Relaxed crystal structures

Ac(CN2)Cl (P21/m), relaxed in r2SCAN:
{"group": "P2_1/m", "cell": {"a": 5.413, "b": 4.207, "c": 7.769, "beta": 100.56}, "sites": [["Ac", "2e", 0.1812, 0.25, 0.2361], ["C", "2e", 0.3449, 0.25, 0.8591], ["N", "2e", 0.1234, 0.25, 0.8802], ["N", "2e", 0.5633, 0.25, 0.8423], ["Cl", "2e", 0.7434, 0.25, 0.4548]]}

Sc2(CN2)3 (C2/m), relaxed in r2SCAN:
{"group": "C2/m", "cell": {"a": 5.916, "b": 10.334, "c": 5.234, "beta": 111.62}, "sites": [["Sc", "4g", 0, 0.3355, 0], ["C", "2d", 0.5, 0, 0.5], ["C", "4h", 0, 0.1967, 0.5], ["N", "4i", 0.4855, 0, 0.2612], ["N", "8j", 0.883, 0.1993, 0.2533]]}

Hf(CN2)2 (C2/m), relaxed in r2SCAN:
{"group": "C2/m", "cell": {"a": 10.142, "b": 3.394, "c": 5.305, "beta": 87.22}, "sites": [["Hf", "2a", 0, 0, 0], ["N", "4i", 0.5854, 0, 0.1997], ["C", "4i", 0.7075, 0, 0.2266], ["N", "4i", 0.8245, 0, 0.2415]]}

Sc2(CN2)3 (C2/m), relaxed in r2SCAN:
{"group": "C2/m", "cell": {"a": 14.45, "b": 3.369, "c": 6.212, "beta": 94.34}, "sites": [["Sc", "4i", 0.3355, 0, 0.159], ["C", "2a", 0, 0, 0], ["N", "4i", 0.0744, 0, 0.9189], ["N", "4i", 0.3548, 0, 0.4998], ["C", "4i", 0.3128, 0, 0.6569], ["N", "4i", 0.267, 0, 0.822]]}

Th(CN2)2 (I4/mmm), relaxed in r2SCAN:
{"group": "I4/mmm", "cell": {"a": 4.264, "c": 10.359}, "sites": [["Th", "2a", 0, 0, 0], ["C", "4d", 0, 0.5, 0.25], ["N", "8g", 0, 0.5, 0.132]]}

Sc2(CN2)3 (P6/mmm), relaxed in r2SCAN:
{"group": "P6/mmm", "cell": {"a": 6.124, "c": 5.089}, "sites": [["Sc", "2c", "1/3", "2/3", 0], ["C", "3g", 0.5, 0, 0.5], ["N", "6i", 0.5, 0, 0.2603]]}
